Relaxed surfaces of ThSiS (I4/mmm)

Miller indices refer to the conventional cell with roughly a = 3.9 Å, c = 17.2 Å. A slab's termination, or an adsorbate's site, needn't be the most stable one. Unless it was free, the lattice is the bulk crystal's, which may come from another functional.

A (001) slab (2 S, 2 Si and 2 Th atoms), relaxed in RPBE:
6
Lattice="3.9272 0 0 0 3.9272 0 0 0 22.1146" pbc="T T F"
S 0 0 7.746
Th 1.964 1.964 8.71
Si 1.964 0 11.057
Si 0 1.964 11.057
Th 1.964 1.964 13.405
S 0 0 14.369

A (001) slab with O added as an adsorbate (1 O, 8 S, 8 Si and 8 Th atoms), relaxed in RPBE with the first 16 atoms held:
25
Lattice="7.8543 0 0 0 7.8543 0 0 0 22.1146" pbc="T T F"
S 0 0 6.496
S 3.927 0 6.496
S 0 3.927 6.496
S 3.927 3.927 6.496
Th 1.964 1.964 7.46
Th 5.891 1.964 7.46
Th 1.964 5.891 7.46
Th 5.891 5.891 7.46
Si 1.964 0 9.807
Si 5.891 0 9.807
Si 0 1.964 9.807
Si 3.927 1.964 9.807
Si 1.964 3.927 9.807
Si 5.891 3.927 9.807
Si 0 5.891 9.807
Si 3.927 5.891 9.807
Th 5.891 1.964 12.174
Th 1.964 5.891 12.174
Th 5.89 5.891 12.228
S 4.011 4.011 13.179
S 7.77 4.011 13.18
S 4.011 7.771 13.179
S 7.77 7.771 13.18
Th 1.964 1.964 13.579
O 1.965 1.964 15.452

A (001) slab with O added as an adsorbate (1 O, 8 S, 8 Si and 8 Th atoms), relaxed in RPBE with the first 16 atoms held:
25
Lattice="7.8543 0 0 0 7.8543 0 0 0 22.1146" pbc="T T F"
S 0 0 6.496
S 3.927 0 6.496
S 0 3.927 6.496
S 3.927 3.927 6.496
Th 1.964 1.964 7.46
Th 5.891 1.964 7.46
Th 1.964 5.891 7.46
Th 5.891 5.891 7.46
Si 1.964 0 9.807
Si 5.891 0 9.807
Si 0 1.964 9.807
Si 3.927 1.964 9.807
Si 1.964 3.927 9.807
Si 5.891 3.927 9.807
Si 0 5.891 9.807
Si 3.927 5.891 9.807
Th 5.891 1.99 12.185
Th 5.891 5.865 12.185
Th 1.964 1.876 12.313
Th 1.964 5.978 12.313
S 4.349 0 13.228
S 7.433 0 13.228
S 0.026 3.927 13.179
S 3.901 3.927 13.179
O 1.964 0 13.447

A (001) slab (8 S, 8 Si and 8 Th atoms), relaxed in RPBE with the first 16 atoms held:
24
Lattice="7.8543 0 0 0 7.8543 0 0 0 22.1146" pbc="T T F"
S 0 0 6.496
S 3.927 0 6.496
S 0 3.927 6.496
S 3.927 3.927 6.496
Th 1.964 1.964 7.46
Th 5.891 1.964 7.46
Th 1.964 5.891 7.46
Th 5.891 5.891 7.46
Si 1.964 0 9.807
Si 5.891 0 9.807
Si 0 1.964 9.807
Si 3.927 1.964 9.807
Si 1.964 3.927 9.807
Si 5.891 3.927 9.807
Si 0 5.891 9.807
Si 3.927 5.891 9.807
Th 1.964 1.964 12.155
Th 5.891 1.964 12.154
Th 1.964 5.891 12.154
Th 5.89 5.891 12.154
S 0 0 13.118
S 3.927 0 13.116
S 0 3.927 13.118
S 3.927 3.927 13.116
